Relaxed structures: amorphous SiO2/HfO2 with an oxide layer of 75% Ag and 25% Sm

Each slab has the added oxide between SiO2 below and HfO2 above. Learned potentials melted, quenched and relaxed it. DFT then relaxed only its middle, for up to 12 steps.

A slab (Ag6Hf24O102Si24Sm2), relaxed in r2SCAN:
158
Lattice="10.5 0 0 0 10.5 0 0 0 29" pbc="T T F"
O 1.223 1.496 5.506
O 0.797 4.043 5.499
O 8.543 4.627 5.475
O 10.306 6.548 5.497
O 5.775 4.204 5.736
O 3.434 2.932 5.79
O 0.224 9.252 5.835
Si 10.056 5 5.979
Si 1.808 2.898 6.115
Si 1.114 0.074 6.287
Si 7.151 4.893 6.299
O 6.842 6.506 6.331
O 2.092 7.518 6.327
O 2.669 10.062 6.34
Si 0.482 7.724 6.379
O 4.549 8.046 6.637
Si 4.738 3.371 6.693
Si 3.081 8.616 6.975
Si 5.918 7.465 7.268
O 5.706 2.26 7.463
O 10.038 4.964 7.61
O 0.391 0.531 7.655
O 7.397 4.171 7.745
O 6.677 8.809 7.75
O 8.363 1.619 7.84
O 1.788 3.089 7.752
O 4.088 4.281 7.889
O 0.072 7.45 7.954
Si 7.131 2.637 8.23
Si 9.507 0.617 8.463
O 2.691 8.867 8.54
Si 2.647 4.184 8.625
O 1.87 5.605 8.614
Si 0.286 5.98 8.635
O 5.611 6.534 8.56
O 8.942 9.605 8.568
Si 7.537 9.067 9.095
O 6.867 2.476 9.833
O 6.765 10.36 9.812
O 9.787 1.171 9.94
O 3.004 3.697 10.11
O 10.073 5.829 10.069
Si 5.822 7.089 10.081
O 7.382 7.809 10.095
Si 3.165 8.579 10.145
O 4.803 8.343 10.198
O 4.52 1.445 10.373
Si 6.127 1.149 10.549
O 1.762 1.595 10.718
O 2.637 7.101 10.722
Si 3.207 2.283 10.886
Si 0.204 1.814 11.088
O 10.387 3.426 11.125
Ag 7.265 4.327 11.058
O 5.863 6.024 11.225
O 2.718 9.692 11.156
Si 10.292 5.003 11.452
O 6.556 1.137 12.091
O 1.086 5.585 12.175
Si 2.456 6.436 12.174
O 3.432 2.652 12.446
Ag 7.66 8.295 12.357
O 10.269 1.134 12.486
O 9.039 5.252 12.47
O 3.508 5.287 12.663
Ag 10.219 9.583 12.85
Ag 3.567 10.347 12.967
O 2.546 7.586 13.332
O 9.782 7.64 13.303
Ag 6.068 5.321 13.36
Si 3.435 3.893 13.505
Si 9.269 6.24 13.838
Hf 6.558 0.515 13.98
Ag 0.848 2.166 13.951
O 2.11 3.777 14.448
O 4.757 3.793 14.414
O 6.988 9.14 14.368
O 7.79 6.402 14.529
O 4.778 0.775 14.585
O 4.758 7.062 14.728
O 10.25 5.439 14.816
Si 3.185 7.468 14.825
O 7.301 1.769 15.311
O 3.242 8.967 15.501
Hf 6.444 7.49 15.574
O 2.318 6.45 15.693
Hf 1.195 4.88 16.023
Sm 4.928 2.532 16.217
Si 4.063 9.584 16.752
O 9.959 3.356 16.85
O 5.642 9.091 16.868
O 3.796 0.676 17.035
Hf 8.415 2.051 16.958
O 2.876 3.761 17.046
O 6.348 6.154 17.019
O 9.617 0.523 17.297
O 6.794 3.346 17.612
O 0.307 5.611 17.732
O 3.32 9.126 18.138
O 6.845 0.881 18.178
O 3.575 6.072 18.336
O 7.941 7.798 18.425
Hf 10.318 3.906 18.799
O 1.078 2.289 18.879
Hf 3.312 4.228 18.877
Hf 6.718 6.143 18.906
Hf 6.791 9.408 18.878
O 4.443 2.377 18.974
Hf 3.314 0.625 19.074
Hf 10.264 0.775 19.144
O 8.816 2.41 19.157
Sm 10.088 7.183 19.179
Hf 6.511 2.518 19.344
O 5.569 7.736 19.433
Hf 3.409 7.579 19.479
O 8.624 5.169 19.581
O 5.372 4.628 19.678
O 8.633 9.998 19.73
O 5.023 10.273 19.736
O 1.536 10.373 19.69
O 1.558 4.677 19.76
O 1.542 7.76 19.752
O 3.338 1.017 21.309
O 6.843 1.018 21.31
O 10.332 1.021 21.315
O 3.348 6.272 21.315
O 6.842 6.27 21.319
O 10.342 6.273 21.323
O 3.342 3.744 21.5
O 6.842 3.743 21.509
O 10.339 3.747 21.513
O 3.338 8.992 21.509
O 6.842 8.989 21.511
O 10.337 8.992 21.515
Hf 1.593 4.863 21.799
Hf 5.092 4.861 21.797
Hf 8.589 4.862 21.805
Hf 1.588 10.109 21.798
Hf 5.09 10.106 21.792
Hf 8.588 10.11 21.799
Hf 3.34 2.274 22.891
Hf 6.839 2.27 22.896
Hf 10.338 2.274 22.899
Hf 3.341 7.523 22.902
Hf 6.84 7.522 22.905
Hf 10.339 7.525 22.909
O 1.588 0.982 23.266
O 5.091 0.978 23.261
O 8.586 0.979 23.272
O 1.593 3.422 23.321
O 5.087 3.42 23.322
O 8.588 3.421 23.329
O 1.598 6.231 23.274
O 5.091 6.228 23.275
O 8.589 6.23 23.281
O 1.589 8.674 23.329
O 5.089 8.672 23.325
O 8.588 8.673 23.333

A slab (Ag6Hf24O102Si24Sm2), relaxed in r2SCAN:
158
Lattice="10.5 0 0 0 10.5 0 0 0 29" pbc="T T F"
O 5.078 5.465 5.412
O 4.267 8.167 5.358
O 4.216 2.88 5.486
O 3.462 0.288 5.601
O 9.48 2.924 5.798
O 1.594 2.156 5.88
O 6.843 3.628 5.851
Si 5.203 6.975 6.037
O 1.657 8.867 5.997
Si 5.261 3.991 6.112
O 6.788 7.422 6.14
Si 3.259 9.254 6.108
O 10.28 0.239 6.233
Si 3.172 1.799 6.157
O 8.656 5.58 6.321
Si 0.085 1.847 6.429
Si 8.335 3.964 6.425
O 9.494 8.159 6.369
Si 0.212 9.227 6.721
Si 8.275 7.118 6.801
O 4.516 6.729 7.477
O 4.916 3.97 7.724
O 3.715 9.208 7.679
O 3.427 1.845 7.768
O 0.013 2.103 8.031
O 8.313 3.641 8.006
O 0.502 9.185 8.339
O 8.092 7.309 8.421
Si 3.869 7.798 8.476
Si 4.4 2.756 8.697
Si 9.313 2.744 8.899
O 2.362 7.375 8.904
O 5.733 1.923 9.092
O 8.334 1.462 9.274
Si 1.001 8.043 9.366
O 10.442 6.827 9.503
Si 8.835 6.93 9.802
O 4.602 8.01 9.903
Si 6.944 1.732 10.136
O 3.815 3.239 10.152
Ag 9.769 0.048 10.271
O 9.717 3.477 10.277
O 8.2 5.567 10.353
O 1.191 9.078 10.585
O 8.658 8.109 10.85
O 7.206 3.15 10.882
O 6.805 0.491 11.125
Si 8.443 4.164 11.094
Si 4.423 8.045 11.539
Si 3.706 3.098 11.79
O 2.851 7.937 12.067
O 4.984 9.463 12.108
O 3.204 1.602 12.176
Si 1.44 8.758 12.161
O 2.589 4.165 12.349
O 5.134 6.814 12.256
Si 9.031 8.387 12.447
O 9.511 9.954 12.374
Si 6.399 10.189 12.5
O 0.212 7.848 12.637
O 5.061 3.342 12.657
O 8.67 4.395 12.655
O 7.37 8.902 12.881
O 1.651 10.153 12.925
Si 2.138 1.13 13.325
O 0.977 2.339 13.26
O 8.635 6.915 13.279
O 0.441 5.088 13.485
Si 1.514 3.867 13.589
O 6.357 0.664 13.745
Si 9.364 5.482 13.655
Ag 3.313 6.121 13.737
Ag 9.632 0.536 14.05
Si 5.57 3.525 14.207
Sm 6.225 7.302 14.152
O 5.478 5.111 14.612
O 7.097 3.177 14.657
O 2.574 1.045 14.849
O 2.247 3.915 15.024
O 9.023 5.35 15.229
O 4.592 8.55 15.181
O 4.822 2.645 15.359
Ag 2.506 8.204 15.397
Hf 7.214 1.236 15.556
O 9.209 1.693 15.645
O 0.553 7.596 15.795
Hf 3.082 2.268 16.349
Ag 9.335 9.229 16.328
O 6.943 9.835 16.267
Sm 6.986 4.746 16.525
Ag 3.398 5.687 16.508
O 6.385 6.952 16.492
Hf 10.302 6.106 16.727
Hf 5.428 8.588 16.986
O 7.226 1.911 17.439
O 1.301 2.522 17.398
O 3.53 0.712 17.503
Hf 9.826 2.12 17.506
O 8.962 4.109 17.506
O 8.882 7.05 17.666
O 3.749 7.606 17.827
O 3.704 3.727 17.894
O 1.221 5.436 17.991
O 9.248 0.393 18.173
O 5.643 9.857 18.72
O 6.463 4.439 18.752
O 0.651 7.947 18.977
Hf 7.357 0.527 19.085
Hf 1.702 3.803 19.133
Hf 4.019 0.431 19.349
Hf 2.491 7.393 19.326
O 10.348 3.209 19.351
Hf 8.397 3.996 19.446
Hf 9.304 7.672 19.492
O 5.513 1.845 19.59
Hf 4.821 3.676 19.584
O 8.214 9.238 19.925
O 8.114 2.132 20.036
O 3.031 2.338 19.958
O 3.068 5.45 19.951
O 3.108 9.202 19.976
O 8.683 5.833 20.053
O 1.594 0.447 21.619
O 6.844 0.444 21.619
O 1.594 3.945 21.621
O 6.842 3.946 21.621
O 1.594 7.446 21.618
O 6.844 7.442 21.618
O 4.122 0.446 21.82
O 9.374 0.443 21.819
O 4.122 3.948 21.819
O 9.372 3.94 21.82
O 4.123 7.446 21.817
O 9.373 7.443 21.817
Hf 3.011 2.197 22.104
Hf 8.261 2.191 22.105
Hf 3.011 5.697 22.104
Hf 8.261 5.692 22.104
Hf 3.011 9.195 22.104
Hf 8.262 9.194 22.104
Hf 0.35 0.441 23.207
Hf 5.597 0.444 23.206
Hf 0.348 3.94 23.206
Hf 5.596 3.946 23.207
Hf 0.347 7.442 23.205
Hf 5.599 7.444 23.205
O 1.645 2.193 23.577
O 4.451 2.198 23.632
O 6.892 2.193 23.576
O 9.704 2.191 23.631
O 1.645 5.696 23.578
O 4.454 5.698 23.631
O 6.896 5.697 23.578
O 9.705 5.692 23.629
O 1.645 9.193 23.577
O 4.453 9.194 23.631
O 6.894 9.197 23.575
O 9.704 9.192 23.631

A slab (Ag6Hf24O102Si24Sm2), relaxed in r2SCAN:
158
Lattice="10.5 0 0 0 10.5 0 0 0 29" pbc="T T F"
O 6.141 0.869 5.395
O 4.824 8.987 5.516
O 6.362 3.542 5.622
O 5.346 5.989 5.573
O 8.602 1.873 5.682
O 3.577 0.885 6.015
Si 7.016 2.098 6.022
Si 4.957 0.007 6.123
O 10.083 3.88 6.145
O 0.947 1.643 6.156
O 1.465 5.712 6.249
O 9.335 6.486 6.206
Si 5.143 7.518 6.183
Si 9.977 2.309 6.491
Si 5.979 4.816 6.551
Si 10.425 5.354 6.701
O 6.708 7.78 6.663
Si 2.174 0.802 6.836
O 1.809 9.721 6.808
O 3.753 7.246 7.046
Si 7.979 6.825 7.081
O 7.331 5.355 7.271
Si 2.366 6.455 7.4
O 6.782 2.084 7.635
O 5.356 10.391 7.721
O 5.014 4.557 7.832
O 1.222 7.476 7.945
O 9.706 1.882 8.037
Si 1.21 9.049 8.155
O 10.347 5.186 8.317
O 2.41 1.189 8.432
O 8.545 7.534 8.401
O 10.334 9.829 8.43
Si 6.513 0.741 8.492
O 2.702 5.34 8.527
O 7.905 10.429 8.51
Si 9.359 0.531 8.871
Si 4.13 4.897 9.148
O 2.125 9.319 9.46
Si 2.442 0.354 9.839
Si 10.188 5.104 9.927
O 6.186 1.179 9.998
O 4.187 3.541 10.037
Si 8.452 7.464 9.989
O 4.562 6.106 10.175
O 9.37 0.892 10.444
O 8.865 5.945 10.368
O 3.852 0.298 10.547
O 6.972 7.944 10.461
O 1.09 5.582 10.625
O 9.905 3.69 10.698
O 9.554 8.377 10.74
O 1.41 0.957 10.92
Si 5.224 0.743 11.207
Si 10.465 0.873 11.631
Si 4.212 3.45 11.669
Si 4.488 6.194 11.817
Si 6.516 8.494 11.932
Si 1.778 5.092 12.02
O 5.846 9.977 11.98
O 4.892 2.052 12.136
O 2.646 3.683 12.054
Si 9.828 3.642 12.34
O 5.044 4.714 12.302
O 2.92 6.234 12.341
O 5.349 7.435 12.391
Si 9.543 8.591 12.367
O 10.23 10.072 12.542
O 10.339 2.106 12.706
O 7.92 8.64 12.736
O 0.495 4.661 12.949
O 8.405 3.893 12.984
O 10.352 7.539 13.223
O 7.272 6.457 14.516
Hf 7.642 4.636 14.71
Ag 0.8 9.018 14.79
Ag 4.287 10.403 14.79
O 2.227 0.234 15.128
Ag 8.297 8.567 15.146
Ag 10.484 6.454 15.155
Sm 0.672 1.729 15.375
O 6.106 9.677 15.511
Ag 5.595 7.26 15.636
O 9.626 0.056 15.734
Ag 4.24 2.814 15.739
O 9.321 4.405 15.734
O 6.204 3.935 15.917
O 2.154 3.453 16.1
O 4.344 8.284 17.232
O 0.758 6.025 17.376
O 0.54 8.681 17.403
Sm 2.544 9.776 17.388
O 4.447 0.655 17.491
O 0.783 0.918 17.508
O 7.69 6.042 17.54
O 7.895 8.7 17.477
Hf 6.054 9.749 17.469
O 7.612 0.707 17.583
O 4.214 5.464 17.63
Hf 2.283 4.607 17.742
Hf 9.457 4.896 17.724
Hf 9.48 10.044 17.665
Hf 6.159 4.674 17.858
O 8.06 3.593 18.307
O 0.377 3.631 18.352
O 2.757 3.03 18.908
O 5.723 3.023 18.882
Hf 4.227 7.154 19.001
Hf 7.556 1.864 19.136
Hf 0.726 7.394 19.062
Hf 7.78 7.42 19.114
O 5.964 8.368 19.146
Hf 4.254 1.69 19.167
Hf 0.94 1.93 19.179
O 2.538 8.309 19.17
O 9.512 8.548 19.401
O 9.502 0.95 19.456
O 2.398 5.822 19.534
O 9.508 5.96 19.512
O 2.495 0.574 19.577
O 5.986 0.576 19.644
O 6.005 5.852 19.57
O 0.738 1.795 21.242
O 4.231 1.798 21.24
O 7.739 1.795 21.238
O 0.737 7.044 21.237
O 4.232 7.047 21.236
O 7.739 7.045 21.234
O 0.742 4.517 21.432
O 4.239 4.521 21.431
O 7.742 4.519 21.426
O 0.741 9.768 21.431
O 4.239 9.772 21.43
O 7.741 9.77 21.432
Hf 2.489 0.389 21.724
Hf 5.991 0.387 21.723
Hf 9.492 0.386 21.724
Hf 2.49 5.638 21.723
Hf 5.992 5.636 21.718
Hf 9.492 5.636 21.719
Hf 0.741 3.051 22.826
Hf 4.24 3.054 22.823
Hf 7.742 3.053 22.819
Hf 0.74 8.3 22.821
Hf 4.239 8.303 22.821
Hf 7.741 8.299 22.819
O 2.489 1.762 23.196
O 5.989 1.762 23.191
O 9.491 1.759 23.194
O 5.993 4.202 23.246
O 9.489 4.202 23.248
O 2.487 7.011 23.192
O 5.99 7.01 23.186
O 9.489 7.008 23.189
O 5.99 9.451 23.249
O 2.493 4.204 23.253
O 9.491 9.449 23.251
O 2.491 9.453 23.25

A slab (Ag6Hf24O102Si24Sm2), relaxed in r2SCAN:
158
Lattice="10.5 0 0 0 10.5 0 0 0 29" pbc="T T F"
O 1.266 4.502 5.363
O 9.204 5.132 5.54
O 0.423 7.21 5.472
O 2.024 1.841 5.689
O 6.231 4.824 5.728
O 7.524 7.031 5.797
O 1.295 9.807 5.757
Si 0.225 5.643 5.928
O 9.134 9.117 5.912
O 6.347 9.361 5.878
O 3.734 3.728 6.072
Si 7.704 5.474 6.135
Si 2.143 3.384 6.192
Si 0.193 8.676 6.197
O 3.873 10.435 6.28
Si 2.305 0.413 6.422
Si 7.675 8.526 6.359
Si 4.957 4.532 6.757
Si 5.14 9.681 6.954
O 4.251 5.845 7.395
O 0.579 5.734 7.522
O 1.551 3.405 7.734
O 7.866 5.01 7.683
O 4.654 8.32 7.693
O 0.396 8.59 7.788
O 2.048 0.667 8.006
O 5.615 3.677 7.974
O 7.579 8.41 7.984
O 5.914 10.472 8.155
O 7.849 2.363 8.423
Si 7.139 3.821 8.503
Si 4.088 7.032 8.483
Si 1.022 4.642 8.646
O 2.556 7.418 8.833
Si 7.001 9.549 8.978
Si 1.189 8.236 9.136
O 8.229 0.027 9.338
O 10.107 4.446 9.519
Si 1.951 0.634 9.617
O 2.153 5.107 9.684
Si 7.693 1.477 9.822
O 4.986 6.918 9.822
O 1.559 9.585 9.934
O 7.362 4.298 10.055
O 3.376 1.183 10.201
O 0.754 1.511 10.248
O 6.141 1.276 10.403
O 0.623 7.245 10.356
O 6.833 8.752 10.389
Si 8.854 5.01 10.46
O 8.576 6.561 10.514
O 4.503 9.485 10.58
Si 4.708 0.579 10.922
O 8.72 1.969 10.943
Si 5.379 8.14 10.859
Si 1.741 6.08 10.956
Si 10.156 1.357 11.473
O 2.922 6.837 11.663
Sm 9.213 8.239 11.822
Ag 6.082 4.939 11.937
O 1.046 5.009 11.935
O 9.034 4.452 11.989
O 9.946 10.361 11.962
O 5.496 7.686 12.363
O 4.684 0.767 12.51
O 0.146 2.47 12.6
Si 10.449 4.077 12.679
O 9.892 7.113 13.524
Hf 3.799 7.245 13.489
O 4.85 5.382 13.704
O 3.457 9.276 13.887
Si 4.241 0.198 14.005
Ag 4.036 3.355 14.005
O 0.045 4.598 14.215
O 1.936 6.648 14.256
Si 0.381 6.229 14.444
O 3.354 1.384 14.651
O 5.668 0.023 14.784
O 4.334 7.335 15.443
Ag 8.784 2.943 15.545
O 7.554 8.772 15.484
Hf 5.405 5.636 15.749
O 7.047 4.496 15.948
O 0.253 9.141 15.864
Si 6.761 10.14 15.909
O 0.065 6.478 16.021
Ag 0.057 0.818 16.132
O 7.926 0.795 16.166
Ag 2.351 2.288 16.319
Sm 2.279 8.157 16.258
O 4.043 4.511 16.472
Hf 9.173 8.188 16.499
O 6.076 10.052 17.39
O 6.137 6.394 17.503
O 1.556 3.818 17.605
O 9.286 3.964 17.578
Hf 7.435 4.555 17.942
Hf 0.219 5.283 17.9
O 2.106 6.464 17.896
O 8.991 6.644 17.901
O 8.829 9.253 18.119
O 2.482 9.124 18.192
Hf 8.287 0.806 18.257
Hf 3.334 4.463 18.323
O 7.053 2.534 18.449
Ag 1.371 0.37 18.567
O 10.047 1.364 18.578
O 5.494 4.385 18.877
O 3.691 2.656 18.959
Hf 5.604 9.583 19.303
Hf 5.662 6.48 19.442
O 4.343 8.053 19.493
Hf 2.22 7.66 19.563
Hf 5.451 2.438 19.738
Hf 9.019 7.58 19.698
O 7.001 8.082 19.689
O 0.354 8.32 19.721
O 0.247 5.732 19.823
O 7.14 0.413 19.909
O 4.362 0.494 19.906
O 7.531 5.609 19.87
O 3.683 5.744 19.91
O 2.124 4.065 21.524
O 5.628 4.057 21.527
O 9.124 4.06 21.524
O 2.119 9.311 21.524
O 5.625 9.308 21.529
O 9.116 9.311 21.527
O 2.124 1.335 21.726
O 5.625 1.332 21.732
O 9.122 1.336 21.728
O 2.122 6.588 21.71
O 5.621 6.582 21.717
O 9.119 6.585 21.714
Hf 0.371 0.221 22.013
Hf 3.872 0.221 22.02
Hf 7.373 0.218 22.021
Hf 0.371 5.47 22.002
Hf 3.87 5.468 22.008
Hf 7.371 5.466 22.008
Hf 2.124 2.807 23.11
Hf 5.626 2.804 23.114
Hf 9.126 2.807 23.112
Hf 5.622 8.049 23.108
Hf 9.12 8.05 23.106
Hf 2.12 8.052 23.103
O 0.375 1.655 23.541
O 3.874 1.655 23.546
O 7.376 1.653 23.549
O 0.373 4.096 23.475
O 3.872 4.095 23.48
O 7.376 4.094 23.482
O 0.372 6.9 23.53
O 3.869 6.9 23.534
O 7.371 6.898 23.534
O 0.367 9.341 23.478
O 3.867 9.339 23.482
O 7.37 9.338 23.487

A slab (Ag6Hf24O102Si24Sm2), relaxed in r2SCAN:
158
Lattice="10.5 0 0 0 10.5 0 0 0 29" pbc="T T F"
O 4.432 2.27 5.312
O 1.666 3.479 5.429
O 6.175 0.134 5.597
O 7.003 2.709 5.73
O 9.395 3.806 5.656
Si 5.783 1.675 6.039
Si 3.135 2.977 6.045
O 8.606 9.774 5.981
O 7.207 5.324 6.272
O 6.801 7.912 6.254
O 0.163 8.031 6.304
Si 0.353 3.848 6.38
Si 7.929 3.869 6.383
Si 7.053 9.508 6.423
O 0.58 0.2 6.537
O 3.737 4.37 6.61
Si 10.016 9.482 6.72
O 2.503 6.864 6.757
O 0.433 5.36 6.997
O 2.725 1.775 7.05
Si 6.63 6.561 7.159
Si 0.928 6.899 7.21
Si 3.577 5.791 7.356
O 5.041 6.431 7.447
Si 1.262 1.297 7.54
O 0.365 2.667 7.527
O 5.627 1.62 7.673
O 8.175 3.65 7.969
O 6.676 9.743 7.996
O 9.646 9.429 8.289
O 7.392 6.573 8.604
Si 6.426 0.661 8.731
O 2.892 5.455 8.787
O 0.65 7.372 8.765
O 1.536 0.612 8.969
O 7.923 1.244 8.994
Si 8.177 2.774 9.285
Si 10.234 8.538 9.501
O 5.618 0.526 10.104
O 9.571 2.869 10.085
Si 8.057 6.582 10.089
O 6.979 3.268 10.3
Si 3.194 5.134 10.332
O 9.02 7.84 10.272
Si 1.525 0.239 10.533
O 4.796 5.269 10.476
O 9.024 5.325 10.46
O 0.479 9.486 10.6
O 2.674 3.638 10.674
O 2.928 10.185 11.104
Si 9.518 4.008 11.223
O 6.926 6.559 11.242
O 1.204 1.568 11.437
O 7.709 10.046 11.417
O 2.567 6.161 11.453
Si 6.286 0.177 11.566
Si 5.678 5.699 11.756
Si 1.723 3.066 11.864
Si 6.888 3.101 11.917
O 0.43 4.085 11.948
O 5.213 9.719 12.336
O 6.324 1.669 12.378
O 8.442 3.479 12.381
O 6.039 4.32 12.544
Si 3.606 9.801 12.531
Ag 9.02 0.14 12.85
O 4.812 6.573 12.791
Si 3.19 6.744 12.847
O 2.948 8.345 12.971
O 2.38 3.176 13.31
O 3.404 0.367 13.705
Ag 1.435 0.887 14.246
O 2.692 5.95 14.182
Ag 9.491 3.354 14.367
O 9.875 1.055 14.497
Hf 2.4 4.061 15.151
Ag 1.946 8.893 15.277
O 7.157 0.363 15.499
Sm 4.965 0.681 15.473
Ag 4.239 6.613 15.646
O 0.655 3.383 15.708
O 3.82 2.893 15.771
Hf 9.011 0.164 16.013
O 10.346 9.14 16.073
O 4.139 9.223 16.053
Ag 7.384 7.019 16.77
O 2.279 4.539 17.317
O 9.328 1.613 17.436
O 5.277 7.02 17.468
O 5.394 1.698 17.579
O 9.264 4.342 17.615
O 5.487 4.429 17.588
O 9.395 7.003 17.59
O 2.114 7.275 17.679
O 2.125 1.984 17.805
Hf 0.483 3.295 17.805
Sm 7.349 3.261 17.759
O 2.064 9.739 17.759
Hf 3.876 3.226 17.926
Hf 0.369 8.475 17.933
Hf 3.834 8.626 17.957
O 8.572 9.538 17.959
O 5.901 9.444 18.155
Si 7.295 8.985 18.847
Hf 9.261 5.791 19.143
Hf 5.529 5.852 19.14
Hf 2.036 0.617 19.238
Hf 2.175 5.947 19.204
Hf 5.545 0.688 19.337
Hf 9.124 0.706 19.334
O 0.554 4.718 19.313
O 7.372 4.967 19.321
O 3.811 4.743 19.423
O 0.238 9.991 19.376
O 3.838 10.076 19.438
O 0.257 2.063 19.635
O 7.38 2.056 19.612
O 7.316 7.527 19.551
O 3.938 2.088 19.701
O 0.383 7.262 19.694
O 3.891 7.309 19.671
O 7.375 10.115 20.004
O 2.116 0.956 21.353
O 5.617 0.96 21.352
O 9.124 0.956 21.353
O 2.115 6.206 21.354
O 5.614 6.209 21.352
O 9.123 6.208 21.353
O 2.115 3.484 21.549
O 5.612 3.487 21.546
O 5.612 8.736 21.549
O 9.113 3.485 21.551
O 2.112 8.734 21.552
O 9.109 8.734 21.551
Hf 0.364 2.371 21.836
Hf 3.863 2.373 21.836
Hf 7.362 2.375 21.837
Hf 0.361 7.621 21.839
Hf 3.861 7.624 21.838
Hf 7.36 7.623 21.839
Hf 2.115 4.958 22.938
Hf 5.613 4.959 22.936
Hf 9.116 4.958 22.937
Hf 2.113 10.209 22.938
Hf 5.613 10.209 22.938
Hf 9.113 10.208 22.938
O 0.365 1.002 23.311
O 3.862 1.004 23.309
O 7.365 1.003 23.307
O 0.365 6.253 23.313
O 3.863 6.254 23.311
O 7.364 6.252 23.308
O 0.364 3.812 23.36
O 3.865 3.812 23.362
O 7.361 3.813 23.362
O 0.36 9.062 23.363
O 3.863 9.064 23.363
O 7.359 9.062 23.366

A slab (Ag6Hf24O102Si24Sm2), relaxed in r2SCAN:
158
Lattice="10.5 0 0 0 10.5 0 0 0 29" pbc="T T F"
O 7.487 4.775 5.286
O 4.785 4.361 5.395
O 6.222 2.207 5.558
O 9.976 4.324 5.719
O 2.153 3.563 5.755
Si 6.265 3.812 5.844
O 9.567 6.902 5.751
O 0.274 1.742 6.045
Si 8.825 5.439 6.048
O 1.538 8.068 5.971
O 9.984 9.557 6.14
O 6.051 10.086 6.118
O 8.296 1.01 6.211
Si 0.625 3.317 6.289
Si 3.409 4.463 6.278
O 2.889 5.972 6.3
O 4.306 8.141 6.375
Si 6.728 1.001 6.542
Si 10.488 8.053 6.489
Si 9.77 0.587 6.632
Si 2.859 7.511 6.739
Si 5.507 8.925 7.121
O 6.395 3.799 7.464
O 8.242 5.737 7.535
O 6.797 7.999 7.559
O 0.604 3.731 7.843
O 3.838 4.085 7.812
O 0.049 7.833 8.14
O 9.853 0.628 8.239
O 6.477 1.127 8.169
O 2.609 7.785 8.323
Si 7.15 6.618 8.352
O 4.895 9.647 8.439
Si 5.287 4.387 8.474
O 5.663 5.964 8.54
Si 1.275 8.046 9.179
Si 5.835 0.15 9.319
O 1.461 1.683 9.263
Si 0.927 3.223 9.308
Si 0.383 0.486 9.507
O 1.146 9.586 9.659
O 7.693 7.137 9.782
O 5.237 3.755 9.919
O 2.041 4.056 10.114
O 6.958 9.772 10.14
O 10.071 3.287 10.239
O 4.893 1.091 10.264
O 1.331 7.045 10.438
Si 7.304 8.309 10.855
O 10.208 0.823 10.967
Si 5.004 2.558 10.959
Si 10.129 2.343 11.563
O 5.896 7.873 11.554
O 6.4 2.549 11.733
Si 2.29 3.812 11.698
O 3.692 2.987 11.859
O 8.595 8.373 11.853
Si 1.887 6.886 11.961
O 3.26 7.743 12.144
O 1.07 2.806 12.318
O 2.219 5.305 12.335
O 8.908 2.422 12.596
Si 4.755 8.165 12.682
O 0.658 7.445 12.882
Si 7.322 2.266 13.005
Si 9.423 7.496 13.022
O 8.901 5.992 13.078
O 4.824 9.771 13.051
O 7.052 0.698 13.443
Ag 6.735 5.658 13.766
O 5.146 7.278 13.976
Si 5.662 0.114 14.185
O 6.918 3.273 14.157
Ag 1.135 1.379 14.39
O 9.39 8.313 14.406
Ag 8.873 0.024 14.657
O 4.947 1.452 14.783
O 2.992 8.811 15.212
Ag 9.121 5.343 15.281
O 6.086 9.606 15.37
Sm 0.881 8.197 15.566
Hf 4.584 8.02 15.824
O 0.269 0.006 15.873
Hf 6.192 2.781 16.066
Ag 3.263 1.332 16.25
Ag 9.826 2.571 16.201
O 7.087 4.67 16.262
O 7.739 1.66 16.374
O 0.298 6.216 16.509
O 3.957 6.266 16.494
O 5.317 1.458 17.511
O 1.611 1.731 17.535
Sm 6.89 10.354 17.616
O 5.22 8.743 17.666
O 1.58 9.008 17.728
O 5.333 3.857 17.83
Hf 0.391 0.096 17.912
O 9.088 9.529 17.915
O 9.036 3.892 17.994
O 1.913 4.442 18.099
Hf 7.192 5.1 18.188
Hf 3.819 5.279 18.194
Hf 0.035 5.362 18.269
O 8.56 6.537 18.451
O 5.702 6.233 18.849
O 3.332 6.86 19.297
O 7.188 1.465 19.391
O 10.475 1.529 19.363
Hf 5.216 2.434 19.398
Hf 1.878 2.758 19.384
Hf 9.046 8.216 19.45
O 0.331 6.93 19.457
Hf 5.174 8.037 19.508
Hf 1.926 8.238 19.548
O 3.477 1.573 19.564
Hf 8.814 2.626 19.606
O 7.097 8.937 19.801
O 3.724 4.035 19.939
O 7.194 4.04 19.942
O 0.132 4.044 20.009
O 3.631 9.288 20.028
O 0.199 9.436 19.971
O 1.891 2.869 21.622
O 5.393 2.866 21.62
O 8.888 2.868 21.619
O 1.895 8.119 21.626
O 5.388 8.117 21.619
O 8.89 8.117 21.622
O 1.89 0.147 21.818
O 5.388 0.146 21.819
O 8.89 0.144 21.816
O 1.891 5.397 21.816
O 5.391 5.395 21.814
O 8.891 5.396 21.816
Hf 0.14 4.284 22.104
Hf 3.64 4.283 22.102
Hf 7.14 4.283 22.103
Hf 0.14 9.534 22.107
Hf 3.639 9.532 22.108
Hf 7.138 9.533 22.104
Hf 1.89 1.62 23.206
Hf 5.39 1.62 23.207
Hf 8.889 1.621 23.204
Hf 1.892 6.868 23.208
Hf 5.391 6.869 23.204
Hf 8.891 6.869 23.207
O 0.139 0.475 23.631
O 3.638 0.473 23.633
O 7.14 0.474 23.629
O 0.137 2.916 23.577
O 3.641 2.915 23.578
O 7.14 2.917 23.58
O 0.141 5.723 23.631
O 3.642 5.722 23.629
O 7.141 5.724 23.628
O 0.139 8.165 23.582
O 3.643 8.164 23.584
O 7.138 8.166 23.579
